Relaxed structures from a DFT study of interstitial B in HfZrO4 (P21)

They can include metastable forms and reference structures, such as a clean host or a free molecule. Learned potentials proposed many of the starting structures, and made any amorphous part.

A periodic cell (BHf32O128Zr32, charge +3), relaxed in r2SCAN:
193
Lattice="10.1016 -10.1551 -0.0009 -10.1016 -10.1551 0.0009 -10.097 0 -10.5312" pbc="T T T"
Hf -8.904 -15.231 -10.365
Hf -18.954 -10.218 -10.357
Hf -8.939 -10.158 -10.363
Hf -3.838 -10.17 -10.369
Hf -13.973 -10.143 -10.377
Hf -13.967 -5.076 -10.366
Hf -8.927 -5.066 -10.357
Hf -14.059 -14.936 -10.237
O -2.825 -6.908 -10.065
O -7.925 -17.055 -9.858
O -12.993 -12.028 -9.849
O -7.889 -11.945 -9.826
O -2.826 -11.934 -9.82
O -12.933 -6.872 -9.84
O -7.877 -6.88 -9.838
O -7.898 -1.821 -9.819
O -15.323 -8.858 -9.356
O -10.302 -13.983 -9.333
O -5.238 -13.946 -9.324
O -10.283 -8.882 -9.33
O -5.206 -8.859 -9.344
O -0.11 -8.942 -9.314
O -10.296 -3.809 -9.328
O -5.331 -3.691 -9.252
O -5.143 -6.265 -9.179
O -10.289 -16.544 -9.141
O -5.233 -16.488 -9.141
O -15.324 -11.373 -9.139
O -10.293 -11.433 -9.146
O -5.21 -11.404 -9.13
O -0.165 -11.441 -9.119
O -10.265 -6.346 -9.138
O -7.905 -19.596 -8.622
O -13.004 -14.499 -8.59
O -7.943 -14.536 -8.619
O -2.889 -14.519 -8.61
O -12.985 -9.473 -8.623
O -7.926 -9.439 -8.624
O -2.851 -9.387 -8.635
O -7.957 -4.396 -8.597
Zr -8.91 -12.686 -8.075
Zr -3.859 -12.681 -8.061
Zr -13.959 -7.609 -8.084
Zr -8.91 -7.604 -8.066
Zr -8.886 -17.779 -8.045
Zr -13.983 -12.617 -8.014
Zr -3.906 -7.628 -8.012
Zr -8.921 -2.547 -8.036
Zr -11.262 -15.218 -7.724
Zr -6.211 -15.202 -7.743
Zr -6.243 -10.162 -7.735
Zr -1.18 -10.167 -7.726
Zr -16.327 -10.14 -7.747
Zr -11.267 -10.138 -7.743
Zr -11.286 -5.073 -7.741
Zr -6.251 -5.064 -7.707
O -2.166 -6.908 -7.274
O -7.202 -17.041 -7.208
O -12.261 -11.961 -7.181
O -7.199 -11.993 -7.193
O -2.158 -11.974 -7.174
O -12.242 -6.916 -7.194
O -7.176 -6.92 -7.21
O -7.207 -1.833 -7.184
O -9.904 -13.962 -6.672
O -4.857 -13.951 -6.658
O -14.966 -8.889 -6.703
O -9.903 -8.876 -6.669
O -4.866 -8.878 -6.683
O 0.176 -8.886 -6.679
O -4.859 -3.807 -6.655
O -9.925 -3.807 -6.649
O -9.912 -16.496 -6.479
O -4.838 -16.494 -6.487
O -14.97 -11.431 -6.473
O -9.893 -11.421 -6.481
O -4.853 -11.414 -6.464
O 0.2 -11.421 -6.455
O -9.887 -6.342 -6.468
O -4.853 -6.347 -6.465
O -7.242 -14.492 -5.966
O -2.199 -14.489 -5.964
O -12.286 -9.408 -5.986
O -7.244 -9.416 -5.971
O -2.203 -9.406 -5.975
O 2.827 -9.381 -5.994
O -7.259 -4.336 -5.963
O -2.18 -4.348 -5.983
Hf -6.251 -17.758 -5.5
Hf -11.243 -7.62 -5.46
Hf -11.255 -12.698 -5.445
Hf -6.224 -12.683 -5.435
Hf -1.174 -12.685 -5.436
Hf -6.223 -7.617 -5.431
Hf -1.171 -7.622 -5.446
Hf -6.232 -2.546 -5.426
Hf -13.938 -10.218 -5.158
Hf -8.932 -15.228 -5.116
Hf -3.881 -15.211 -5.119
Hf -8.92 -10.154 -5.104
Hf -3.867 -10.161 -5.09
Hf 1.177 -10.146 -5.096
Hf -8.938 -5.064 -5.093
Hf -3.869 -5.068 -5.097
O -2.834 -17.035 -4.573
O -2.849 -11.959 -4.554
O -7.9 -11.948 -4.565
O 2.213 -11.938 -4.552
O -7.909 -6.864 -4.584
O -2.84 -6.875 -4.593
O 2.21 -6.863 -4.564
O -2.849 -1.836 -4.589
O 4.845 -8.927 -4.159
O -5.241 -13.954 -4.056
O -10.293 -8.878 -4.06
O -5.231 -8.881 -4.08
O -0.172 -8.858 -4.067
O -5.25 -3.81 -4.058
O -0.179 -3.801 -4.072
O -0.209 -13.946 -4.041
O -5.266 -16.499 -3.91
O -0.217 -16.492 -3.851
O -10.29 -11.418 -3.876
O -5.226 -11.423 -3.864
O -0.174 -11.411 -3.864
O 4.889 -11.433 -3.867
O -5.228 -6.344 -3.871
O -0.161 -6.34 -3.869
O -2.884 -19.638 -3.403
O -7.936 -14.511 -3.351
O -7.933 -9.433 -3.358
O -2.896 -14.546 -3.337
O 2.147 -14.521 -3.343
O -2.878 -9.448 -3.348
O 2.186 -9.427 -3.344
O -2.884 -4.38 -3.35
Zr -3.97 -17.893 -3.081
Zr -8.94 -12.665 -2.807
Zr -3.853 -12.677 -2.802
Zr 1.193 -12.665 -2.795
Zr -8.886 -7.597 -2.841
Zr -3.853 -7.601 -2.808
Zr 1.209 -7.599 -2.805
Zr -3.86 -2.546 -2.797
Zr -6.284 -15.172 -2.515
Zr -1.151 -15.149 -2.495
Zr -11.277 -10.167 -2.471
Zr 3.869 -10.185 -2.477
Zr -6.216 -10.131 -2.488
Zr -1.17 -10.14 -2.466
Zr -6.227 -5.065 -2.471
Zr -1.171 -5.073 -2.473
O -7.221 -11.977 -1.927
O -2.144 -12.002 -1.924
O 2.9 -11.974 -1.913
O -7.207 -6.908 -1.931
O -2.134 -6.913 -1.931
O 3.036 -6.887 -1.92
O -2.153 -1.823 -1.928
O -2.285 -17.173 -1.825
O 5.25 -8.865 -1.455
O -4.887 -13.961 -1.366
O 0.176 -13.953 -1.399
O -9.861 -8.89 -1.399
O -4.853 -8.875 -1.419
O 0.207 -8.882 -1.41
O -4.869 -3.801 -1.399
O 0.197 -3.803 -1.403
O -4.479 -16.553 -1.178
O 0.165 -16.499 -1.235
O -9.902 -11.419 -1.211
O -4.849 -11.415 -1.22
O 0.203 -11.423 -1.201
O 5.255 -11.415 -1.197
O -4.847 -6.338 -1.21
O 0.241 -6.347 -1.214
B -3.214 -16.984 -0.832
O -2.224 -14.526 -0.708
O 2.846 -14.483 -0.704
O -7.216 -9.441 -0.702
O -2.178 -9.425 -0.699
O 2.861 -9.404 -0.693
O 7.954 -9.423 -0.696
O -2.194 -4.331 -0.707
O 2.87 -4.343 -0.705
Hf -1.174 -12.692 -0.168
Hf 3.888 -12.689 -0.164
Hf -6.248 -12.639 -0.197
Hf 3.828 -7.677 -0.151
Hf -6.211 -7.61 -0.18
Hf -1.156 -7.615 -0.178
Hf -1.164 -2.543 -0.165
Hf -0.913 -17.888 -0.131

A periodic cell (BHf32O128Zr32, charge +3), relaxed in r2SCAN:
193
Lattice="10.1016 -10.1551 -0.0009 -10.1016 -10.1551 0.0009 -10.097 0 -10.5312" pbc="T T T"
Hf -13.98 -15.245 -10.384
Hf -8.954 -15.158 -10.416
Hf -19.064 -10.168 -10.401
Hf -13.947 -10.17 -10.371
Hf -3.866 -10.148 -10.357
Hf -8.92 -5.072 -10.362
Hf -8.915 -10.157 -10.339
Hf -13.972 -5.077 -10.349
O -7.91 -17.003 -9.863
O -7.888 -11.978 -9.809
O -12.912 -11.944 -9.809
O -2.821 -11.939 -9.809
O -12.946 -6.883 -9.82
O -7.892 -6.866 -9.828
O -2.867 -6.905 -9.845
O -7.844 -1.722 -9.791
O -10.203 -18.955 -9.293
O -5.26 -13.97 -9.311
O -10.288 -13.907 -9.315
O -15.35 -8.922 -9.322
O -10.293 -8.871 -9.32
O -5.227 -8.881 -9.319
O -10.276 -3.785 -9.327
O -5.231 -3.821 -9.337
O -10.375 -16.385 -9.216
O -5.239 -16.523 -9.125
O -15.246 -11.484 -9.135
O -10.255 -11.396 -9.094
O -5.213 -11.422 -9.127
O -0.133 -11.393 -9.104
O -10.274 -6.331 -9.135
O -5.231 -6.347 -9.131
O -12.993 -14.556 -8.616
O -8 -14.626 -8.581
O -2.887 -14.52 -8.61
O -13.018 -9.47 -8.58
O -7.925 -9.445 -8.596
O -2.869 -9.447 -8.599
O -7.923 -4.349 -8.618
O -7.925 -19.607 -8.351
Zr -8.975 -17.452 -8.207
Zr -13.891 -12.751 -8.055
Zr -3.875 -12.689 -8.057
Zr -13.943 -7.606 -8.062
Zr -8.905 -7.606 -8.057
Zr -3.865 -7.591 -8.067
Zr -8.911 -12.676 -8.042
Zr -8.882 -2.549 -8.046
Zr -16.072 -10.27 -7.778
Zr -1.228 -10.198 -7.754
Zr -11.301 -15.169 -7.695
Zr -6.232 -15.222 -7.729
Zr -11.266 -10.139 -7.721
Zr -6.21 -10.145 -7.721
Zr -11.272 -5.068 -7.739
Zr -6.222 -5.074 -7.736
O -7.227 -17.103 -7.175
O -12.217 -12.009 -7.182
O -7.18 -11.999 -7.189
O -2.138 -11.979 -7.192
O -12.255 -6.903 -7.184
O -7.192 -6.907 -7.182
O -2.123 -6.918 -7.184
O -7.161 -1.832 -7.183
B 1.801 -9.361 -7.045
O -4.86 -13.96 -6.663
O -9.908 -8.878 -6.656
O -4.818 -8.885 -6.654
O 0.531 -8.937 -6.704
O -9.912 -3.802 -6.67
O -4.865 -3.806 -6.652
O -9.909 -13.951 -6.641
O -15.01 -8.883 -6.636
O -9.913 -16.494 -6.498
O -4.853 -16.487 -6.47
O -14.899 -11.428 -6.466
O -4.826 -11.418 -6.455
O -9.9 -6.339 -6.469
O -4.835 -6.34 -6.465
O -9.886 -11.41 -6.445
O 0.21 -11.408 -6.404
O 2.723 -9.545 -6.05
O -7.237 -14.502 -5.964
O -2.194 -14.479 -5.974
O -12.304 -9.408 -5.957
O -7.225 -9.418 -5.956
O -2.073 -9.401 -5.967
O -7.251 -4.326 -5.96
O -2.214 -4.321 -5.964
Hf -6.177 -17.69 -5.407
Hf -11.251 -12.676 -5.408
Hf -6.207 -12.684 -5.434
Hf -1.175 -12.732 -5.423
Hf -11.266 -7.61 -5.43
Hf -6.207 -7.619 -5.428
Hf -1.21 -7.567 -5.387
Hf -6.214 -2.559 -5.425
Hf -8.914 -15.225 -5.09
Hf -3.866 -15.207 -5.098
Hf -13.951 -10.146 -5.057
Hf -8.908 -10.146 -5.081
Hf -3.849 -10.144 -5.088
Hf -8.922 -5.091 -5.091
Hf -3.896 -5.06 -5.085
Hf 1.08 -10.304 -4.82
O -2.857 -17.022 -4.564
O -7.882 -11.953 -4.557
O -2.818 -11.932 -4.559
O -7.889 -6.887 -4.561
O -2.835 -6.86 -4.559
O 2.203 -6.897 -4.574
O 2.214 -11.999 -4.497
O -2.834 -1.781 -4.549
O -0.177 -13.974 -4.059
O -5.241 -13.948 -4.06
O -10.292 -8.883 -4.057
O -5.225 -8.877 -4.058
O 4.823 -8.873 -4.079
O -0.19 -3.807 -4.06
O -0.22 -8.892 -4.037
O -5.251 -3.803 -4.048
O -5.245 -16.485 -3.889
O -0.184 -16.508 -3.871
O -5.207 -11.399 -3.858
O 4.876 -11.418 -3.865
O -5.213 -6.34 -3.857
O -0.175 -6.344 -3.874
O -0.184 -11.475 -3.754
O -10.265 -11.422 -3.845
O -7.945 -14.533 -3.351
O -2.888 -14.511 -3.354
O -2.903 -19.591 -3.324
O 2.156 -14.572 -3.316
O -7.934 -9.449 -3.314
O -2.881 -9.431 -3.344
O 2.181 -9.448 -3.33
O -2.893 -4.367 -3.342
Zr -3.875 -17.751 -2.8
Zr -8.906 -12.693 -2.799
Zr -3.865 -12.676 -2.792
Zr -8.908 -7.598 -2.798
Zr -3.869 -7.606 -2.778
Zr 1.187 -7.593 -2.781
Zr -3.859 -2.532 -2.786
Zr 1.231 -12.758 -2.719
Zr -6.237 -15.215 -2.462
Zr -1.196 -15.236 -2.482
Zr -6.23 -10.152 -2.459
Zr -11.284 -10.149 -2.47
Zr -6.214 -5.079 -2.454
Zr -1.183 -5.061 -2.464
Zr -1.209 -10.134 -2.404
Zr 3.902 -10.147 -2.438
O -2.163 -17.068 -1.926
O -7.209 -11.978 -1.91
O -2.18 -11.953 -1.889
O 2.913 -11.971 -1.898
O -7.183 -6.924 -1.909
O -2.146 -6.911 -1.921
O 2.897 -6.908 -1.924
O -2.147 -1.835 -1.918
O -4.869 -13.96 -1.41
O 0.159 -13.972 -1.392
O -9.92 -8.888 -1.402
O -4.874 -8.881 -1.389
O 0.196 -8.88 -1.385
O 5.253 -8.88 -1.395
O -4.862 -3.805 -1.382
O 0.182 -3.8 -1.402
O -4.86 -16.496 -1.217
O 0.207 -16.498 -1.218
O -9.9 -11.416 -1.178
O -4.861 -11.422 -1.186
O 0.202 -11.43 -1.159
O 5.268 -11.413 -1.195
O -4.84 -6.343 -1.194
O 0.208 -6.333 -1.208
O -2.204 -14.492 -0.703
O 2.833 -14.451 -0.711
O -2.198 -9.395 -0.678
O 2.866 -9.42 -0.688
O 7.929 -9.426 -0.679
O -2.198 -4.339 -0.694
O 2.843 -4.317 -0.711
O -7.264 -9.406 -0.611
Hf -1.19 -17.767 -0.193
Hf -6.222 -12.709 -0.172
Hf -1.171 -12.682 -0.153
Hf 3.896 -12.681 -0.157
Hf -6.199 -7.614 -0.175
Hf -1.15 -7.594 -0.159
Hf 3.877 -7.617 -0.16
Hf -1.183 -2.551 -0.169

A periodic cell (BHf16O64Zr16, charge +3), relaxed in r2SCAN:
97
Lattice="-0.0046 0 10.5321 10.0993 0 5.2652 -0.0023 10.1551 5.266" pbc="T T T"
O 2.137 0.667 1.921
Zr 1.18 2.533 2.433
O 2.938 3.164 3.26
O 5.252 1.25 3.821
O 0.208 1.273 3.882
O 0.198 6.389 3.862
O 0.166 3.8 4.013
O 2.869 0.698 4.551
O 7.908 0.756 4.575
O 2.928 5.502 4.808
Hf 3.944 2.432 4.954
Hf 0.857 5.113 5.347
Hf 6.239 0.006 5.422
Hf 1.177 0.027 5.45
O 2.226 3.435 5.839
O 7.106 3.293 5.995
B 3.075 4.656 6.016
O 2.196 8.29 5.98
O 4.396 4.098 6.37
O 9.899 1.287 6.462
O 4.91 1.363 6.456
O 4.906 6.437 6.533
O 2.331 5.476 7.047
O 7.236 0.67 7.196
O 2.192 0.799 7.167
O 7.181 5.775 7.205
Zr 6.251 7.668 7.736
Zr 6.348 2.42 7.793
Zr 1.18 2.579 7.784
Zr 1.173 7.682 7.762
Zr 8.896 5.107 8.021
Zr 3.858 10.144 8.03
Zr 3.848 0.006 8.069
Zr 8.967 0.005 8.07
Zr 3.979 5.138 8.317
O 7.981 3.233 8.583
O 2.919 3.259 8.617
O 2.936 8.247 8.599
O 7.969 8.331 8.622
O 0.184 1.317 9.14
O 5.216 1.254 9.132
O 0.24 6.349 9.136
O 5.345 6.4 9.249
O 0.191 3.83 9.338
O 5.3 3.816 9.274
O 0.239 8.897 9.312
O 5.253 8.914 9.325
O 2.851 0.723 9.836
O 7.89 0.771 9.802
O 2.87 5.841 9.873
O 8.004 5.78 9.879
Hf 3.874 2.522 10.36
Hf 8.918 2.516 10.358
Hf 3.919 7.677 10.416
Hf 8.913 7.671 10.367
Hf 1.164 0.007 10.694
Hf 6.235 0.018 10.703
Hf 1.159 5.077 10.729
Hf 6.284 5.11 10.741
O 2.191 3.276 11.215
O 7.258 3.28 11.218
O 7.236 8.352 11.239
O 2.226 8.4 11.263
O 4.86 1.282 11.726
O 9.931 1.313 11.747
O 4.855 6.373 11.772
O 9.91 6.407 11.804
O 4.876 3.828 11.877
O 9.909 3.842 11.91
O 4.879 8.932 11.943
O 9.931 8.911 11.928
O 7.23 0.716 12.441
O 2.149 5.767 12.529
O 7.202 5.788 12.486
Zr 6.256 2.557 12.969
Zr 6.231 7.639 13.029
Zr 1.192 7.658 12.987
Zr 8.93 0.032 13.329
Zr 3.897 5.031 13.277
Zr 8.915 5.105 13.374
O 7.956 3.259 13.889
O 2.905 8.275 13.916
O 7.971 8.324 13.88
O 5.166 6.348 14.432
O 5.297 3.795 14.525
O 0.205 8.915 14.587
O 5.268 8.893 14.602
O 7.898 5.845 15.113
Hf 8.884 2.564 15.638
Hf 8.936 7.645 15.634
Hf 3.934 7.673 15.684
Hf 6.209 5.133 15.946
O 7.264 8.372 16.51
O 9.907 6.371 17.004
O 9.884 3.825 17.171
O 4.869 8.922 17.175
O 9.924 8.924 17.178

A periodic cell (BHf16O64Zr16, charge +1), relaxed in r2SCAN:
97
Lattice="-0.0046 0 10.5321 10.0993 0 5.2652 -0.0023 10.1551 5.266" pbc="T T T"
O 2.159 0.769 1.929
Zr 1.152 2.628 2.524
Zr 3.861 0.039 2.796
O 2.944 3.183 3.294
O 0.202 1.3 3.898
O 5.245 1.284 3.875
O 0.168 6.362 3.855
O 0.22 3.859 4.08
O 2.869 0.708 4.574
O 7.903 0.742 4.581
O 3.039 5.548 4.597
Hf 3.875 2.574 5.083
Hf 1.161 0.034 5.437
Hf 6.211 0.03 5.444
Hf 1.228 5.175 5.464
O 1.885 7.39 5.665
O 2.183 3.239 5.948
O 7.243 3.289 5.98
O 4.826 1.292 6.486
O 4.881 6.329 6.525
O 9.783 1.384 6.575
O 4.871 3.811 6.665
O 2.134 0.695 7.203
O 7.163 0.692 7.209
O 7.217 5.814 7.202
O 2.068 5.62 7.325
Zr 1.196 2.603 7.71
Zr 6.244 2.562 7.747
Zr 1.115 7.587 7.756
Zr 6.261 7.644 7.769
Zr 8.929 0.041 8.066
Zr 3.879 0.086 8.054
Zr 3.864 5.08 8.084
Zr 8.909 5.099 8.085
O 2.87 8.309 8.505
O 2.917 3.265 8.61
O 7.959 3.267 8.619
O 8.018 8.361 8.616
O 0.134 1.325 9.117
O 5.25 1.298 9.137
O 0.155 6.373 9.136
O 5.234 6.377 9.147
O 0.182 3.838 9.322
O 5.265 3.843 9.324
O 0.177 8.911 9.336
O 5.24 8.908 9.32
O 7.897 0.753 9.841
O 2.868 0.899 9.759
O 7.885 5.866 9.847
O 2.859 5.832 9.863
Hf 3.872 7.628 10.34
Hf 3.896 2.595 10.362
Hf 8.942 2.581 10.381
Hf 8.927 7.632 10.4
Hf 6.207 0.015 10.679
Hf 1.206 0.371 10.712
Hf 1.167 5.073 10.682
Hf 6.22 5.111 10.71
O 2.156 3.256 11.215
O 7.254 3.306 11.24
O 2.19 8.351 11.239
O 7.237 8.371 11.226
O 4.85 1.272 11.728
O 9.894 1.303 11.746
O 4.829 6.384 11.739
O 9.783 6.36 11.794
O 4.864 3.821 11.915
O 9.92 3.841 11.918
O 4.814 8.903 11.942
O 9.998 8.952 11.918
O 7.192 0.706 12.452
O 2.13 5.76 12.47
O 7.146 5.79 12.484
Zr 1.089 7.577 12.871
Zr 6.217 2.568 12.996
Zr 6.22 7.655 12.979
Zr 8.873 0.071 13.309
Zr 3.867 5.065 13.318
Zr 8.887 5.089 13.317
O 7.935 3.234 13.868
O 7.925 8.337 13.865
O 2.693 8.266 14.091
O 5.253 6.393 14.429
O 5.286 3.822 14.57
O 5.172 8.911 14.574
O 0.399 8.823 14.659
O 7.897 5.811 15.108
B 1.763 8.512 15.297
Hf 8.899 2.589 15.629
Hf 8.884 7.644 15.607
Hf 4.008 7.504 15.668
Hf 6.237 5.059 15.983
O 7.198 8.356 16.492
O 9.887 6.377 16.966
O 9.909 3.877 17.198
O 4.814 8.857 17.182
O 9.871 8.923 17.184

A periodic cell (BHf16O64Zr16, charge +1), relaxed in r2SCAN:
97
Lattice="-0.0046 0 10.5321 10.0993 0 5.2652 -0.0023 10.1551 5.266" pbc="T T T"
O 2.16 0.73 1.917
Zr 1.185 2.562 2.452
Zr 3.894 0.067 2.744
O 2.902 3.171 3.38
O 0.246 1.283 3.88
O 5.249 1.289 3.873
O 0.174 6.362 3.902
O 0.239 3.83 4.072
O 7.905 0.751 4.543
O 2.91 0.669 4.589
O 2.84 5.808 4.59
Hf 3.894 2.499 5.141
Hf 1.192 0.016 5.447
Hf 1.168 5.08 5.474
O 7.265 3.268 5.937
O 2.218 3.289 5.982
O 2.203 8.357 5.963
O 4.888 6.338 6.407
O 4.894 1.224 6.476
O 9.927 1.287 6.462
O 4.886 3.774 6.653
O 7.253 0.638 7.175
O 2.19 0.742 7.178
O 7.186 5.747 7.201
O 2.195 5.797 7.232
Zr 1.198 2.547 7.742
Zr 6.311 2.492 7.699
Zr 1.184 7.629 7.727
Zr 6.241 7.62 7.704
Zr 3.93 5.001 8.022
Zr 3.871 0.023 8.105
Zr 8.98 0.037 8.071
Zr 8.899 5.084 8.102
O 8.062 3.17 8.564
O 2.935 3.256 8.6
O 7.952 8.303 8.603
O 2.881 8.38 8.599
O 0.183 1.275 9.121
O 5.253 1.254 9.137
O 5.153 6.396 9.114
O 5.52 3.704 9.189
O 0.161 6.354 9.154
O 0.181 3.817 9.328
O 0.21 8.898 9.332
O 5.29 8.947 9.277
O 7.935 0.73 9.834
O 2.848 0.794 9.82
O 7.888 5.802 9.832
O 2.719 5.974 9.929
Hf 3.948 2.696 10.349
Hf 3.867 7.854 10.311
Hf 8.973 2.533 10.357
Hf 8.939 7.625 10.359
B 3.769 5.303 10.537
Hf 1.207 0.015 10.686
Hf 6.219 0.029 10.686
Hf 6.249 4.968 10.658
Hf 6.264 10.145 10.697
Hf 0.986 5.076 10.758
O 7.304 3.272 11.226
O 7.237 8.323 11.216
O 2.206 3.345 11.252
O 2.193 8.386 11.267
O 4.459 6.125 11.509
O 4.859 1.299 11.721
O 9.924 1.278 11.744
O 9.888 6.352 11.76
O 4.874 8.814 11.926
O 9.917 8.89 11.931
O 4.966 3.772 12.024
O 9.934 3.821 11.951
O 7.214 0.692 12.447
O 7.113 5.809 12.42
O 2.047 5.721 12.514
Zr 6.266 2.509 13.04
Zr 1.179 7.621 13.032
Zr 6.315 7.66 13.048
Zr 8.88 5.103 13.314
Zr 3.786 5.001 13.412
O 7.941 3.287 13.879
O 2.877 8.341 13.893
O 7.964 8.352 13.877
O 5.171 6.35 14.286
O 5.214 3.807 14.642
O 0.194 8.9 14.597
O 5.26 8.881 14.599
O 7.864 5.866 15.062
Hf 8.931 2.523 15.612
Hf 3.882 7.617 15.621
Hf 8.929 7.655 15.639
Hf 6.233 5.062 15.945
O 7.245 8.357 16.489
O 9.817 6.369 17.035
O 9.878 3.819 17.18
O 4.857 8.892 17.183
O 9.925 8.891 17.197
Zr 8.927 10.151 18.582

A periodic cell (BHf16O64Zr16, charge -1), relaxed in r2SCAN:
97
Lattice="-0.0046 0 10.5321 10.0993 0 5.2652 -0.0023 10.1551 5.266" pbc="T T T"
O 2.142 0.74 1.897
Zr 1.092 2.511 2.375
Zr 3.863 0.022 2.788
O 2.859 3.236 3.325
O 5.218 1.271 3.849
O 0.184 1.259 3.894
O 0.188 6.366 3.891
O 0.143 3.828 4.123
O 2.851 0.713 4.57
O 7.845 0.73 4.575
O 2.858 5.778 4.594
Hf 3.857 2.538 5.066
Hf 6.207 -0.001 5.442
Hf 1.177 5.049 5.469
O 2.193 3.24 5.96
O 7.257 3.253 5.995
O 2.193 8.331 5.97
O 4.817 1.276 6.455
O 4.862 6.364 6.457
O 9.622 1.19 6.642
O 4.89 3.829 6.631
O 2.143 0.614 7.235
O 2.164 5.784 7.197
O 7.19 5.779 7.204
O 7.089 0.625 7.251
Zr 6.227 2.547 7.729
Zr 1.183 7.632 7.697
Zr 6.219 7.621 7.734
Zr 1.267 2.463 7.787
Zr 3.884 5.08 8.044
Zr 8.892 5.105 8.128
O 3.077 3.204 8.446
O 7.931 3.23 8.633
O 7.948 8.297 8.61
O 2.879 8.352 8.598
O 0.036 1.218 9.083
O 5.252 1.252 9.133
O 0.169 6.284 9.145
O 5.228 6.346 9.126
O 5.266 3.796 9.331
O 0.175 8.861 9.331
O 5.24 8.891 9.308
O 0.56 3.611 9.556
O 2.83 5.867 9.807
O 3.04 0.414 9.856
O 7.89 0.726 9.868
O 7.88 5.827 9.869
Hf 3.794 2.403 10.26
Hf 3.858 7.622 10.343
Hf 8.945 2.527 10.392
B 1.425 2.657 10.436
Hf 8.952 7.648 10.383
Hf 6.178 0.012 10.702
Hf 1.166 0.165 10.667
Hf 6.187 5.05 10.694
Hf 1.15 10.152 10.689
Hf 1.157 5.288 10.775
O 2.159 8.322 11.209
O 7.243 8.347 11.232
O 7.302 3.308 11.287
O 2.295 3.535 11.252
O 4.84 1.287 11.742
O 9.922 1.279 11.734
O 4.841 6.338 11.714
O 9.889 6.344 11.74
O 4.845 8.854 11.894
O 9.928 8.891 11.92
O 4.908 3.812 11.967
O 9.979 3.811 12.061
O 7.18 0.731 12.45
O 7.193 5.78 12.469
O 2.144 5.861 12.482
Zr 6.246 2.566 13.018
Zr 6.201 7.606 12.985
Zr 1.158 7.69 13.044
Zr 3.84 5.057 13.324
Zr 8.851 5.091 13.303
Zr 3.912 10.102 13.302
Zr 8.859 10.126 13.375
O 2.948 8.228 13.825
O 8.021 3.273 13.931
O 7.935 8.242 13.866
O 5.228 6.313 14.383
O 5.253 3.794 14.592
O 0.21 8.916 14.594
O 5.292 8.852 14.569
O 7.907 5.8 15.127
Hf 3.846 7.621 15.618
Hf 8.888 7.621 15.632
Hf 8.969 2.482 15.711
Hf 6.217 5.061 15.973
O 7.245 8.376 16.514
O 9.861 6.437 17.057
O 9.877 3.915 17.223
O 4.859 8.894 17.19
O 9.896 8.922 17.186
Zr 8.854 10.138 18.567

A periodic cell (BHf16O64Zr16, charge +2, atomic moments summing to 0.7 μB), relaxed in r2SCAN:
97
Lattice="-0.0046 0 10.5321 10.0993 0 5.2652 -0.0023 10.1551 5.266" pbc="T T T"
O 2.15 0.696 1.921
Zr 1.154 2.549 2.463
Zr 3.837 0.034 2.758
O 2.864 3.235 3.341
O 0.19 1.272 3.883
O 5.216 1.265 3.893
O 0.215 6.351 3.869
O 0.192 3.811 4.057
O 2.858 0.72 4.569
O 7.881 0.732 4.564
O 2.85 5.785 4.55
Hf 3.839 2.555 5.079
Hf 1.164 0.01 5.44
Hf 1.21 5.032 5.444
Hf 6.154 0.227 5.525
O 7.19 3.179 5.946
O 2.191 3.265 5.986
O 2.167 8.335 5.959
O 4.822 6.283 6.384
O 4.776 1.336 6.531
O 9.892 1.251 6.48
O 4.863 3.805 6.664
O 7.196 5.681 7.142
O 2.125 0.679 7.203
O 7.187 0.697 7.207
O 2.17 5.79 7.19
Zr 6.178 7.452 7.531
Zr 1.166 2.54 7.751
Zr 6.208 2.577 7.791
Zr 1.224 7.609 7.758
Zr 3.847 0 8.082
Zr 8.925 0.011 8.084
Zr 3.843 5.04 8.052
Zr 8.927 5.062 8.072
O 2.881 3.225 8.625
O 7.941 3.247 8.615
O 2.983 8.337 8.609
O 7.839 8.383 8.688
O 0.169 1.271 9.147
O 0.163 6.341 9.117
O 5.146 6.294 9.102
O 5.225 1.254 9.151
O 0.176 3.8 9.328
O 5.238 3.79 9.338
O 0.204 8.883 9.316
O 5.494 8.85 9.375
B 6.781 8.246 9.634
O 2.835 0.722 9.844
O 7.899 0.729 9.828
O 2.788 5.836 9.831
O 7.929 5.827 9.812
Hf 3.861 2.53 10.376
Hf 8.919 2.54 10.368
Hf 3.821 7.55 10.366
Hf 9.151 7.533 10.4
Hf 1.129 5.066 10.697
Hf 6.229 5.077 10.683
O 7.211 8.272 10.973
O 2.18 3.276 11.24
O 7.245 3.289 11.235
O 2.184 8.351 11.215
O 4.839 1.266 11.75
O 9.89 1.276 11.745
O 4.855 6.356 11.714
O 9.962 6.314 11.755
O 4.858 3.812 11.917
O 9.91 3.796 11.933
O 4.922 8.934 11.909
O 9.9 8.856 11.926
O 7.198 0.714 12.446
O 2.133 5.789 12.437
O 7.218 5.817 12.416
Zr 6.224 2.547 12.982
Zr 1.178 7.631 12.96
Zr 6.18 7.594 13.031
Zr 8.922 0.067 13.31
Zr 3.831 5.067 13.301
Zr 8.897 5.067 13.325
O 7.929 8.312 13.787
O 7.92 3.248 13.884
O 2.89 8.301 13.853
O 5.209 6.333 14.35
O 5.212 3.79 14.565
O 0.184 8.885 14.565
O 5.231 8.868 14.595
O 7.874 5.811 15.075
Hf 8.906 2.524 15.632
Hf 3.839 7.604 15.608
Hf 8.925 7.604 15.591
Hf 6.21 5.002 15.911
Hf 6.21 10.144 15.965
Hf 1.154 10.151 15.963
O 7.264 8.351 16.46
O 9.868 6.35 16.997
O 9.879 3.795 17.188
O 4.832 8.87 17.179
O 9.881 8.887 17.201
